Relaxed structures from a DFT study of interstitial H near the interface of Si3N4 on Si(001)

They can include metastable forms and reference structures, such as a clean host or a free molecule. Learned potentials proposed many of the starting structures, and made any amorphous part.

A periodic cell (H37N144Si326, charge -1), relaxed in HSE06:
507
Lattice="11.5491 11.5491 0 -11.5491 11.5491 0 0.5542 0.4135 28.1478" pbc="T T T"
Si -4.99 8.939 0.027
Si 6.561 8.946 0.021
N -4.672 15.085 0.045
N 6.874 15.077 0.038
N -0.132 5.009 0.114
N -4.995 10.626 0.129
N 6.55 10.634 0.115
N -0.126 16.55 0.117
H 0.086 5.988 0.254
H 0.095 17.528 0.253
N -7.5 15.497 0.481
N 4.049 15.489 0.47
N -7.393 11.766 0.582
N 4.157 11.767 0.57
Si -1.836 11.997 0.806
Si 9.71 12.004 0.799
Si -1.621 4.546 0.977
Si -1.83 8.468 0.958
Si -1.616 16.094 0.985
Si -1.827 20.029 0.957
Si 2.491 3.464 1.146
Si 2.495 15.007 1.146
Si -9.004 11.522 1.235
Si 2.551 11.515 1.235
Si 5.65 15.349 1.215
Si -5.898 15.352 1.221
Si 2.825 7.72 1.349
Si -5.905 11.404 1.415
Si 5.645 11.408 1.406
Si 2.823 19.269 1.351
Si -6.332 7.83 1.556
Si 5.22 7.832 1.55
Si -1.583 2.364 2.219
Si -1.581 13.909 2.223
Si 2.129 5.657 2.351
Si -1.775 6.384 2.371
Si 2.132 17.204 2.351
Si -1.77 17.939 2.37
Si -5.658 5.804 2.514
Si -1.913 10.197 2.485
Si 9.636 10.205 2.485
Si -5.655 17.358 2.514
Si -9.383 9.64 2.582
Si 2.17 9.636 2.584
Si -5.555 13.461 2.577
Si 5.993 13.461 2.575
Si 2.274 13.35 2.706
Si -9.279 13.355 2.705
Si -5.83 9.673 2.937
Si 5.721 9.676 2.93
Si 0.185 6.052 3.702
Si -3.513 13.706 3.728
Si 8.035 13.707 3.726
Si 0.188 17.602 3.703
Si 0.203 2.148 3.789
Si -3.669 6.049 3.774
Si 0.103 9.88 3.771
Si 0.206 13.695 3.791
Si -3.666 17.6 3.773
Si 0.102 21.431 3.772
Si 3.972 5.77 3.889
Si 3.972 17.317 3.891
Si -3.72 9.846 3.957
Si 7.828 9.848 3.955
Si -7.401 13.477 4.058
Si 4.149 13.475 4.059
Si -7.707 9.735 4.225
Si 3.847 9.734 4.224
Si -3.621 4.076 5.119
Si 0.181 4.108 5.114
Si 0.167 7.923 5.145
Si -3.619 15.626 5.119
Si 0.182 15.656 5.114
Si 0.169 19.473 5.145
Si 0.165 0.224 5.197
Si -3.695 7.884 5.245
Si 7.856 7.885 5.244
Si -3.654 11.816 5.231
Si 0.166 11.77 5.197
Si 7.894 11.817 5.229
Si 3.952 7.697 5.318
Si -7.501 15.474 5.303
Si 4.047 15.473 5.304
Si 3.95 19.247 5.318
Si -7.543 11.671 5.498
Si 4.007 11.668 5.498
Si -1.723 4.056 6.52
Si -1.722 15.604 6.52
Si 2.063 4.031 6.565
Si -5.62 7.838 6.6
Si 2.023 7.845 6.614
Si 5.931 7.835 6.6
Si -1.74 7.857 6.558
Si -1.739 11.726 6.605
Si 9.809 11.727 6.604
Si -5.529 15.578 6.562
Si 2.063 15.579 6.566
Si 6.019 15.578 6.563
Si -1.739 19.406 6.557
Si 2.023 19.395 6.615
Si -5.537 11.733 6.689
Si 2.014 11.75 6.691
Si 6.013 11.731 6.689
Si -9.536 11.752 6.691
Si -1.74 2.149 7.92
Si -1.74 5.947 7.941
Si -1.74 13.697 7.922
Si -1.739 17.495 7.941
Si 2.038 2.154 7.99
Si -5.585 5.93 7.96
Si 2.054 5.932 7.963
Si 5.966 5.928 7.961
Si -9.483 9.767 7.977
Si -5.58 9.754 7.977
Si -1.745 9.766 7.957
Si 2.066 9.765 7.977
Si 5.969 9.75 7.976
Si 9.805 9.766 7.955
Si -5.573 13.695 7.984
Si 2.036 13.701 7.989
Si 5.973 13.693 7.982
Si 2.053 17.48 7.963
Si -3.668 5.948 9.314
Si 0.16 5.932 9.34
Si 4.008 5.955 9.289
Si -3.669 9.74 9.344
Si 7.88 9.733 9.34
Si -7.532 9.774 9.308
Si 4.017 9.769 9.307
Si -7.542 13.705 9.299
Si -3.643 13.699 9.322
Si 4.005 13.701 9.298
Si 7.904 13.698 9.317
Si -3.665 17.492 9.316
Si 0.16 17.48 9.341
Si 4.006 17.505 9.289
Si 0.134 2.15 9.351
Si 0.166 9.742 9.355
Si 0.135 13.697 9.352
Si 0.166 21.294 9.355
Si -7.535 11.734 10.598
Si -3.664 11.733 10.61
Si 0.163 11.722 10.629
Si 4.012 11.729 10.596
Si 7.882 11.728 10.598
Si 11.713 11.724 10.629
Si -3.679 4.065 10.715
Si 0.163 4.061 10.745
Si 3.996 4.071 10.687
Si -3.684 7.819 10.742
Si 4.013 7.844 10.704
Si 7.866 7.813 10.743
Si -3.673 15.613 10.723
Si 0.162 15.608 10.746
Si 3.994 15.617 10.684
Si 4.011 19.395 10.701
Si 0.174 7.816 10.752
Si 0.174 19.366 10.751
Si -5.606 11.778 11.93
Si 5.944 11.767 11.923
Si -1.754 11.669 11.97
Si 2.1 11.746 11.959
Si 9.788 11.666 11.958
Si -9.448 11.757 11.96
Si 5.907 15.63 12.048
Si -1.762 4.072 12.085
Si 2.107 4.079 12.1
Si -5.638 7.832 12.104
Si -1.761 7.784 12.108
Si 2.117 7.825 12.126
Si 5.915 7.825 12.108
Si -5.638 15.635 12.052
Si -1.755 15.617 12.098
Si 2.106 15.626 12.099
Si -1.759 19.326 12.109
Si 2.116 19.38 12.124
Si 9.791 13.604 13.25
Si 2.07 9.85 13.335
Si 9.784 9.753 13.349
Si -5.579 9.875 13.281
Si 5.975 9.868 13.283
Si -1.745 13.603 13.274
Si -5.679 13.68 13.328
Si 5.873 13.668 13.316
Si 2.07 21.408 13.331
Si 2.142 2.104 13.359
Si -1.758 9.757 13.36
Si 2.141 13.646 13.352
Si -1.755 5.917 13.589
Si 2.137 5.928 13.608
Si 5.877 5.911 13.574
Si -1.751 17.463 13.601
Si 2.135 17.479 13.603
Si 5.874 17.462 13.562
Si -3.7 13.573 14.532
Si 7.848 13.569 14.524
Si 0.157 2.023 14.571
Si -7.509 10.035 14.577
Si 4.044 10.012 14.575
Si 0.18 13.559 14.598
Si -3.693 9.745 14.682
Si 7.861 9.742 14.685
Si 0.154 9.762 14.719
Si 0.146 21.322 14.702
Si 4.015 13.73 14.795
Si -7.535 13.766 14.813
Si -3.745 5.847 14.917
Si -3.738 17.394 14.932
Si 0.201 5.91 14.98
Si 0.211 17.466 14.993
Si 4.021 5.919 15.131
Si 4.018 17.474 15.116
Si -3.709 11.728 15.931
Si 7.853 11.729 15.928
Si -7.44 8.227 15.971
Si 4.112 8.216 15.981
Si 0.097 11.709 16.024
Si 11.619 11.724 15.992
Si 0.173 3.777 16.077
Si -3.784 7.87 16.144
Si -7.55 11.846 16.136
Si 4.005 11.815 16.132
Si -3.682 15.285 16.088
Si 0.184 15.324 16.101
Si 7.857 15.289 16.07
Si 7.77 7.872 16.157
Si 0.283 7.957 16.248
Si 0.285 19.53 16.242
Si 3.992 15.345 16.573
Si -7.565 15.372 16.622
H -1.936 9.796 17.118
H 9.627 9.818 17.119
Si -1.759 3.172 17.276
Si -1.813 8.306 17.304
Si -1.861 12.221 17.279
Si 9.688 12.248 17.289
Si -1.739 14.69 17.277
Si -1.804 19.878 17.308
Si 2.349 8.647 17.408
Si -5.53 11.717 17.399
Si 1.989 11.749 17.417
Si 6.028 11.711 17.382
Si -9.598 11.804 17.377
Si 2.348 20.248 17.391
Si -5.65 8.538 17.458
Si 5.9 8.539 17.473
Si 6.164 14.766 17.643
Si -5.374 14.775 17.666
Si 1.82 14.829 17.745
Si 1.775 3.347 17.761
N -5.473 10.139 18.169
N 6.084 10.146 18.164
N -9.451 10.265 18.242
N 2.099 10.206 18.268
N 1.524 1.638 18.429
N 2.786 7.389 18.519
N -5.27 13.108 18.473
N 6.277 13.107 18.452
N 1.635 13.159 18.487
N 2.772 19.002 18.542
N -5.903 7.385 18.732
N 1.205 4.661 18.796
H -5.17 6.689 18.813
H 6.382 6.707 18.821
N 5.66 7.418 18.767
N -1.783 4.026 18.85
H 0.023 7.136 18.864
H -4.736 10.1 18.881
H 6.809 10.106 18.888
N -1.707 15.526 18.865
N -4.839 15.885 18.945
N 6.633 15.884 18.94
N 1.351 16.051 18.948
H 0.044 18.773 18.885
N 4.114 5.119 19.408
Si 4.185 6.827 19.428
N -0.427 9.863 19.435
Si -1.612 11.137 19.394
Si 9.945 11.173 19.416
N 4.015 16.659 19.431
Si 4.175 18.391 19.405
N -0.401 21.458 19.446
Si 1.366 7.147 19.484
Si 1.363 18.916 19.536
Si -1.736 8.703 19.613
Si -1.704 20.278 19.618
Si -3.336 4.078 19.662
Si -0.233 4.323 19.704
Si -3.277 15.602 19.667
H 2.8 3.188 19.812
Si 1.239 10.055 19.801
Si -0.194 15.763 19.761
Si 1.261 21.733 19.789
Si 0.773 1.411 20.028
N -2.802 10.075 20.111
N 8.772 10.081 20.126
Si 0.797 12.869 20.053
Si 2.562 4.628 20.187
N -0.865 12.39 20.225
Si -5.103 13.261 20.233
Si 6.419 13.25 20.212
Si -6.115 15.9 20.202
Si 5.362 15.851 20.186
N 10.674 12.431 20.26
Si 2.473 16.46 20.26
H -1.479 13.174 20.417
N 1.58 8.593 20.509
H 10.052 13.206 20.456
N 1.653 20.311 20.545
N 0.482 2.99 20.597
N -3.669 14.16 20.61
N 7.823 14.182 20.612
N -6.36 14.309 20.747
N 5.1 14.254 20.696
N 0.521 14.435 20.661
N 1.813 6.165 20.759
N 1.598 11.468 20.805
N -9.936 11.581 20.791
N 1.748 17.905 20.806
H 3.974 10.095 20.948
H -7.538 10.268 20.883
N -2.271 7.772 20.991
H 6.145 8.667 21.046
N -2.222 19.314 20.986
N -3.179 5.063 21.079
H -5.427 8.685 21.062
N -3.108 16.589 21.076
N -0.625 5.109 21.244
N 4.155 7.184 21.192
N 4.16 18.727 21.181
N -0.564 16.593 21.268
Si 2.53 7.596 21.5
N -5.54 12.141 21.523
N 6.005 12.122 21.502
Si 2.587 19.29 21.524
H -5.02 5.765 21.605
Si -3.2 9.231 21.595
Si 8.371 9.219 21.597
H -5.004 17.443 21.592
Si -1.971 6.162 21.677
N 6.645 9.233 21.729
N -4.923 9.252 21.739
N 5.771 16.649 21.662
N -5.704 16.721 21.673
Si -1.919 17.695 21.681
N 3.086 15.934 21.807
N 3.198 4.412 21.886
N -7.55 10.428 21.89
N 4.012 10.4 21.917
Si -0.284 3.539 22.006
Si -0.282 15.014 22.041
Si -3.218 15.139 21.99
Si 8.313 15.15 21.982
Si 4.889 13.34 22.15
Si 4.318 5.72 22.221
Si -8.88 11.518 22.22
Si 2.663 11.462 22.219
Si -6.636 13.388 22.172
Si 4.282 17.257 22.207
Si -5.84 10.606 22.297
Si 5.721 10.581 22.286
N 3.173 13.119 22.347
N -1.743 2.805 22.361
H 0.045 8.687 22.419
N -8.348 13.158 22.372
N -1.745 14.311 22.387
H 0.06 20.294 22.476
Si 2.555 3.157 22.845
H -0.524 11.559 22.81
H 11.027 11.592 22.799
Si 2.513 14.654 22.824
N -0.249 7.949 23.045
N -0.228 19.509 23.047
N 2.394 8.062 23.078
N 2.42 19.638 23.112
N 0.85 3.086 23.179
N 8.985 9.544 23.227
N -2.578 9.551 23.227
N 0.837 14.591 23.221
N -2.283 6.428 23.413
N -2.249 17.969 23.415
N -3.525 15.361 23.703
N 8.008 15.357 23.696
Si -1.736 8.089 23.816
N 2.095 10.842 23.793
N -9.45 10.864 23.791
N -0.657 11.531 23.819
N 10.897 11.538 23.808
N -6.094 13.602 23.841
N 5.444 13.573 23.812
Si -1.719 19.636 23.821
N 4.251 5.968 23.941
Si 1.103 7.428 23.929
N -3.318 12.5 23.88
N 8.241 12.504 23.859
Si -2.425 13.963 23.908
Si 9.135 13.973 23.881
N 4.222 17.496 23.915
Si 1.121 18.985 23.937
N -5.49 10.836 24.012
N 6.077 10.822 23.998
N 1.377 5.797 24.123
N 1.373 17.344 24.109
Si -2.317 11.083 24.186
Si 9.239 11.087 24.175
H 4.429 7.914 24.253
Si 2.669 9.243 24.264
H 4.426 19.487 24.251
Si 2.669 20.825 24.298
N 3.071 3.532 24.426
Si 6.603 12.432 24.438
N 3.092 15.07 24.366
Si -3.153 5.323 24.473
Si -4.955 12.442 24.459
H 0.611 16.83 24.536
Si -3.139 16.874 24.479
H 0.629 5.281 24.573
N -7.25 8.844 24.689
N 4.298 8.83 24.674
Si 2.839 16.742 24.747
Si 0.476 2.778 24.808
Si 2.855 5.221 24.756
Si 0.807 11.54 24.768
Si 0.454 14.293 24.842
Si 0.804 23.111 24.765
N -4.506 6.284 24.896
N -4.484 17.84 24.909
N -1.235 2.537 25.04
Si 5.511 5.643 25.037
Si 5.493 17.184 25.018
N -1.252 14.066 25.075
Si 4.473 14.334 25.064
Si -7.078 14.352 25.09
N 1.405 8.452 25.302
Si -5.987 9.779 25.286
Si 5.559 9.769 25.271
N 1.411 20.008 25.315
N 1.302 1.502 25.523
N -1.449 8.403 25.542
N 1.308 13.032 25.533
N -1.442 19.958 25.545
N -6.305 15.694 25.813
N 5.235 15.682 25.788
N 0.416 4.095 25.904
N -2.741 10.832 25.862
N 8.813 10.84 25.851
N 0.414 15.63 25.909
N -2.425 4.883 26.006
N -2.417 16.435 26.017
N 0.343 10.723 26.145
N 0.345 22.283 26.139
Si -1.223 3.726 26.236
Si 0.117 9.046 26.241
N -4.967 12.553 26.204
N 6.584 12.555 26.184
Si 0.118 20.608 26.246
N -4.563 8.832 26.284
N 6.995 8.837 26.283
Si 8.827 9.23 26.347
N -7.613 13.272 26.325
N 3.936 13.269 26.312
Si -1.227 15.271 26.256
Si -4.777 7.065 26.444
Si -2.725 9.22 26.351
N 2.828 5.359 26.506
Si 6.792 7.071 26.456
N -6.784 10.57 26.538
N 4.768 10.568 26.522
N 2.823 16.875 26.49
N 5.217 6.521 26.59
N 5.195 18.06 26.568
Si -9.235 13.272 26.933
Si 2.319 13.257 26.939
H -7.513 10.034 26.985
H 4.026 10.041 26.957
Si -3.545 11.928 27.041
Si 8.005 11.935 27.028
Si -6.504 12.175 27.01
Si 5.05 12.172 26.996
Si 4.451 5.073 27.085
Si 4.448 16.601 27.07
Si 1.435 4.578 27.163
Si 1.432 16.11 27.166
H -1.286 3.241 27.618
H -1.283 14.791 27.638
Si -2.957 5.077 27.672
N -3.757 6.575 27.693
Si -2.951 16.631 27.683
N -3.736 18.135 27.706
Si 0.45 11.073 27.821
Si 0.449 22.636 27.817
N 2.078 3.185 27.938
N -2.515 12.864 27.916
N 9.032 12.869 27.907
N 2.079 14.72 27.943
N 0.051 9.251 28.014
N -9.515 11.893 27.995
N 2.038 11.879 27.998
N 0.054 20.815 28.014
H -3.161 7.307 28.066
H 2.995 8.317 28.069
N -2.707 8.99 28.059
N 8.848 9.007 28.057
H -3.786 14.53 28.131
H 7.766 14.524 28.131
H -3.136 18.865 28.076
H 2.997 19.865 28.07
